Relaxed structures: amorphous Ta58Sr42 oxide

A learned potential made each cell by melting and quenching, and DFT then relaxed it at 0 K.

A cell of the glass, with its volume free (O65Sr15Ta20), relaxed in r2SCAN+rVV10:
100
Lattice="11.598 0 0 0 11.598 0 0 0 11.598" pbc="T T T"
O 10.729 9.45 0.216
O 8.905 5.21 0.393
Sr 0.316 0.449 0.627
O 2.657 4.765 0.597
O 11.35 4.189 0.651
O 6.07 5.739 0.827
O 3.175 7.707 0.782
O 4.126 10.636 0.779
Ta 2.635 9.467 0.854
Sr 10.737 6.782 1.084
Sr 6.052 8.442 1.053
O 8.383 7.653 1.383
Ta 9.203 9.778 1.418
O 5.434 1.259 1.462
Ta 1.357 4.204 1.737
Ta 7.682 5.612 1.821
O 9.692 11.515 1.813
Sr 7.814 1.592 2.052
O 1.228 2.217 2.246
O 1.608 10.074 2.244
Sr 4.054 5.913 2.394
O 0.829 5.773 2.575
O 7.619 9.647 2.622
O 7.478 3.955 2.669
O 10.138 8.711 2.813
O 4.599 8.82 3.031
O 2.763 3.927 3.228
O 9.186 6.142 3.157
O 6.744 6.882 3.167
Sr 4.858 11.254 3.354
Ta 8.339 8.014 3.565
O 7.028 0.365 4.098
Ta 1.936 2.419 4.116
Sr 0.212 10.046 4.308
O 9.264 1.72 4.476
O 0.316 3.564 4.543
O 3.452 1.208 4.571
O 0.609 1.087 4.734
Sr 11.019 5.901 4.661
O 4.013 6.597 4.751
Ta 4.805 8.267 4.804
O 9.145 9.972 4.805
Sr 7.661 3.775 5.039
O 6.786 8.537 5.03
Ta 8.469 0.021 5.206
O 0.942 7.891 5.258
O 8.959 7.332 5.368
Ta 10.793 2.328 5.547
O 3.872 9.624 5.582
O 5.438 3.058 5.677
O 2.563 3.141 5.891
O 9.854 3.848 6.132
Ta 4.101 2.03 6.279
O 6.929 5.523 6.442
O 10.227 0.463 6.5
Ta 7.41 7.274 6.463
O 1.193 10.627 6.534
Sr 4.271 5.237 6.733
O 7.506 0.102 6.796
O 5.383 7.631 6.919
Ta 0.968 7.524 7.064
O 4.812 0.449 7.19
O 11.005 6.626 7.193
O 0.02 2.252 7.354
Ta 0.392 0.278 7.57
O 2.127 6.172 7.606
Sr 3.295 10.215 7.872
O 3.967 2.943 8.052
Sr 11.497 4.53 8.166
O 7.769 7.752 8.22
Ta 6.387 0.265 8.391
O 2.114 0.944 8.362
O 1.085 8.845 8.442
O 6.187 9.744 8.539
O 6.871 2 8.724
Sr 9.333 1.544 8.838
Ta 5.437 7.715 8.896
O 5.051 5.893 9.136
O 11.331 11.093 9.109
O 8.061 11.203 9.281
O 3.822 8.372 9.414
O 9.737 8.888 9.416
Ta 2.847 2.384 9.502
O 9.541 4.022 9.457
O 1.752 3.8 9.638
Ta 7.9 9.333 9.639
O 5.258 0.107 10.045
Ta 11.547 9.045 10.054
Sr 6.467 4.117 10.289
Sr 2.642 6.261 10.26
O 6.607 8 10.395
O 0.314 7.29 10.501
O 4.467 2.648 10.647
O 10.695 1.924 10.848
O 1.564 9.901 10.973
O 2.575 1.107 11.106
Ta 9.774 3.529 11.219
Ta 4.465 0.888 11.539
O 8.142 2.663 11.524
O 7.981 9.879 11.483

A cell of the glass, with its volume free (O64Sr14Ta20), relaxed in r2SCAN+rVV10:
98
Lattice="11.3481 0 0 0 11.3481 0 0 0 11.3481" pbc="T T T"
O 7.334 11.069 0.284
Sr 1.285 0.823 0.427
O 10.302 2.343 0.509
Ta 4.151 3.177 0.451
O 7.982 8.181 0.507
O 10.454 6.991 0.573
Ta 5.524 0.599 0.842
Sr 1.423 6.162 0.804
O 8.806 4.84 1.045
O 3.589 7.28 1.135
O 2.228 10.011 1.062
O 3.825 1.391 1.335
O 5.657 3.82 1.563
O 2.909 4.089 1.551
O 5.712 9.047 1.583
Ta 10.036 3.701 1.798
Sr 8.896 0.488 1.975
O 0.473 4.297 2.079
O 6.093 6.264 2.053
O 6.297 0.656 2.515
Ta 4.761 7.63 2.48
Sr 8.718 6.971 2.618
O 0.946 7.801 2.598
O 1.033 1.843 2.713
Ta 1.838 9.395 2.772
O 0.232 10.685 2.876
O 9.07 2.681 3.075
Ta 2.036 3.496 3.189
Ta 5.669 4.565 3.322
O 8.882 9.931 3.325
O 3.47 8.663 3.543
O 4.042 3.367 3.745
O 9.848 4.983 3.779
O 4.397 6.01 3.847
O 2.676 11.091 3.97
O 6.764 3.116 4.102
O 7.279 5.488 4.052
Ta 1.122 0.721 4.345
O 1.723 4.858 4.345
Ta 10.415 9.736 4.416
O 5.837 7.99 4.497
Sr 5.256 1.286 4.641
Ta 8.488 3.992 4.595
O 9.854 7.957 4.635
O 10.505 0.597 4.722
O 0.943 9.309 4.798
O 1.948 2.331 4.898
Sr 0.576 6.798 4.891
Sr 7.571 9.225 5.397
Ta 5.117 6.68 5.637
O 5.411 4.699 5.724
O 9.253 2.699 5.824
O 7.384 0.259 5.896
Sr 3.091 4.006 6.124
O 3.455 7.124 6.087
Sr 3.008 9.485 6.131
Ta 9.133 0.831 6.22
O 9.724 10.191 6.196
O 1.22 0.278 6.405
O 8.118 4.983 6.451
O 3.977 0.808 7.139
O 6.597 2.436 7.153
O 8.154 7.634 7.241
O 0.872 7.71 7.215
O 5.696 9.215 7.256
Ta 6.289 4.175 7.452
O 5.841 6.434 7.527
Ta 2.213 0.727 7.931
O 2.294 5.436 7.919
O 9.458 0.892 8.018
O 2.067 2.761 8.007
O 10.555 5.113 7.973
Ta 8.826 5.953 8.031
O 4.586 3.96 8.231
Sr 6.1 0.344 8.305
Sr 11.068 9.975 8.346
Ta 6.591 8.069 8.418
O 2.493 10.269 8.492
Ta 0.763 6.464 8.553
O 7.645 4.552 8.853
O 10.233 7.317 8.937
Sr 10.688 2.742 9.239
O 0.815 0.807 9.31
Ta 2.765 4.055 9.275
O 7.449 9.564 9.377
O 7.979 6.859 9.63
O 1.127 4.658 10.035
O 1.411 7.417 9.981
O 5.57 7.971 10.103
O 2.897 2.453 10.459
Sr 3.208 8.908 10.475
O 4.131 4.704 10.606
O 10.282 9.618 10.633
Ta 9.566 7.948 10.687
O 4.992 10.586 10.863
O 5.757 2.084 11.053
Sr 6.674 5.42 11.169
Ta 6.616 9.362 11.205

A cell of the glass, with its volume free (O65Sr15Ta20), relaxed in r2SCAN+rVV10:
100
Lattice="11.3497 0 0 0 11.3497 0 0 0 11.3497" pbc="T T T"
Sr 0.657 4.263 0.063
O 5.36 0.581 0.203
Ta 3.584 1.612 0.246
O 6.138 9.399 0.246
Ta 0.959 0.218 0.289
Ta 3.288 6.826 0.257
O 9.457 6.936 0.262
Ta 7.233 10.943 0.773
O 4.59 3.025 1.13
O 8.633 9.787 1.059
Ta 9.449 2.556 1.242
O 0.414 10.026 1.161
O 11.001 1.314 1.448
O 4.503 5.734 1.367
Sr 3.968 9.989 1.441
O 2.629 0.835 1.73
O 8.221 1.127 1.692
O 2.771 7.879 1.731
Sr 7.621 7.567 1.767
Sr 0.208 7.679 1.759
O 8.071 3.827 1.943
O 2.09 3.938 2.099
O 10.493 3.645 2.461
Ta 3.816 4.321 2.48
O 6.276 10.928 2.518
O 5.472 8.382 2.631
Sr 9.887 10.696 2.875
Sr 0.936 2.062 3.472
O 8.895 6.297 3.52
Sr 6.595 1.809 3.616
Ta 9.051 4.483 3.676
O 4.65 3.252 3.88
O 0.949 6.415 3.901
O 7.935 9.073 3.859
Ta 6.118 9.511 3.943
O 3.549 5.386 4.057
O 4.137 10.319 4.105
Sr 3.183 7.746 4.166
O 11.152 9.127 4.235
O 1.713 11.272 4.506
O 10.01 1.08 4.619
O 7.713 3.731 4.659
O 10.537 4.394 5.001
O 1.852 3.599 5.092
O 5.38 8.006 5.136
O 6.541 11.179 5.209
Ta 0.824 5.328 5.328
Ta 3.464 0.025 5.592
Ta 3.72 3.977 5.563
Ta 0.763 9.992 5.606
O 3.847 1.844 5.699
Sr 9.246 7.891 5.686
O 5.154 5.322 6.145
O 1.891 8.633 6.123
Ta 9.736 1.037 6.478
O 2.526 5.467 6.456
O 7.666 6.208 6.536
Ta 6.041 7.012 6.599
O 0.01 6.421 6.695
O 10.656 10.421 6.723
O 7.079 8.834 6.781
O 4.565 10.358 6.761
O 8.69 2.491 6.94
Ta 6.569 10.652 7.048
O 2.103 11.128 6.954
O 11.178 1.778 7.344
Sr 6.78 3.742 7.337
O 8.384 11.207 7.393
O 3.901 3.66 7.541
O 6.064 1.148 7.695
O 5.334 7.413 8.341
O 9.695 7.685 8.295
Sr 10.087 3.723 8.496
Ta 2.892 5.035 8.486
O 2.179 6.827 8.546
Ta 0.236 7.145 8.525
Sr 2.975 9.292 8.487
Sr 1.876 1.577 8.578
O 1.383 4.085 8.884
O 5.825 10.204 8.992
O 0.58 8.845 9.131
O 8.123 5.155 9.241
Sr 9.785 10.155 9.197
Ta 5.987 1.103 9.586
O 7.921 8.598 9.605
O 4.126 1.696 9.685
O 6.685 2.777 9.707
O 10.749 5.878 9.654
Ta 8.79 6.778 9.873
Ta 6.064 8.442 9.932
O 0.036 0.377 10.075
O 3.816 5.292 10.137
O 7.656 0.292 10.38
O 4.059 8.206 10.579
O 6.784 6.825 10.804
O 2.68 11.085 10.817
O 9.796 3.148 10.917
O 1.874 2.244 11.031
Sr 6.303 4.51 11.19
O 1.514 6.444 11.347

A cell of the glass, with its volume free (O64Sr14Ta20), relaxed in r2SCAN+rVV10:
98
Lattice="11.3497 0 0 0 11.3497 0 0 0 11.3497" pbc="T T T"
Sr 5.771 3.084 0.124
Ta 0.056 6.233 0.165
O 7.755 4.608 0.266
O 5.094 8.999 0.378
O 5.284 5.802 0.56
Ta 3.385 5.409 0.662
Sr 1.102 2.392 0.834
O 11.222 0.165 0.937
O 7.277 7.503 0.852
O 0.154 8.051 0.876
O 3.455 3.632 1.027
Sr 7.159 10.261 1.041
O 9.698 6.232 1.09
O 1.519 5.675 1.19
O 9.754 2.961 1.253
O 9.388 9.507 1.55
O 2.749 0.503 1.65
Ta 5.411 7.555 1.552
O 3.548 7.092 1.833
Ta 10.066 7.809 2.347
O 6.236 3.11 2.548
Ta 10.567 10.822 2.509
Sr 8.077 4.878 2.786
O 5.721 9.092 2.938
O 5.926 6.416 3.151
O 9.202 0.445 3.274
Ta 2.535 0.642 3.434
O 11.164 6.579 3.377
O 8.523 7.562 3.45
O 11.083 9.102 3.399
O 1.679 2.326 3.586
Sr 1.962 7.701 3.627
O 0.671 0.011 3.723
O 4.227 1.506 3.959
O 3.244 10.099 4.008
Ta 5.66 2.777 4.25
Sr 10.608 2.294 4.261
O 9.868 4.533 4.462
Ta 4.894 9.349 4.609
O 4.805 4.416 4.717
O 4.074 7.532 4.859
O 7.35 2.732 5.02
Ta 5.553 6.228 5.027
O 1.431 5.196 5.098
Ta 11.039 5.717 5.216
O 7.435 5.827 5.201
O 5.666 10.958 5.264
Ta 8.36 7.732 5.412
O 10.242 7.501 5.516
O 6.341 8.131 5.526
Sr 7.923 0.431 5.694
Sr 2.709 3.225 5.716
O 8.565 9.514 5.793
Sr 11.093 9.852 6.003
O 10.27 0.771 6.078
O 1.666 8.296 6.26
O 2.75 0.509 6.418
O 5.124 2.111 6.369
O 4.288 9.584 6.787
Ta 4.635 0.416 6.906
O 10.14 3.383 6.891
O 5.462 5.866 6.979
Sr 7.698 4.231 7.244
O 10.906 5.841 7.234
O 8.318 7.091 7.345
O 1.11 2.273 7.563
Ta 2.832 8.69 7.6
Ta 10.321 1.76 7.72
O 3.127 4.508 7.682
O 8.394 1.456 7.957
O 6.301 11.161 7.98
Sr 6.338 8.475 8.067
O 10.567 8.727 8.13
O 0.05 0.074 8.403
Ta 1.864 0.727 8.408
Ta 9.959 7.058 8.425
O 3.817 7.381 8.459
Ta 4.478 5.336 8.584
O 3.911 0.604 8.658
Sr 0.903 4.42 8.706
O 2.187 9.953 8.837
O 5.576 3.957 9.107
Ta 7.294 0.652 9.47
O 9.039 5.194 9.541
O 6.325 6.541 9.541
O 10.376 2.427 9.607
O 0.224 6.729 9.706
O 8.945 7.693 10.042
O 1.94 1.338 10.137
O 8.312 10.656 10.136
O 3.142 5.449 10.162
O 7.888 2.281 10.384
Sr 10.662 9.884 10.368
Ta 7.719 6.33 10.717
O 5.935 0.57 10.816
Ta 9.355 3.49 10.893
Sr 3.69 10.898 10.942
O 11.219 4.368 10.99
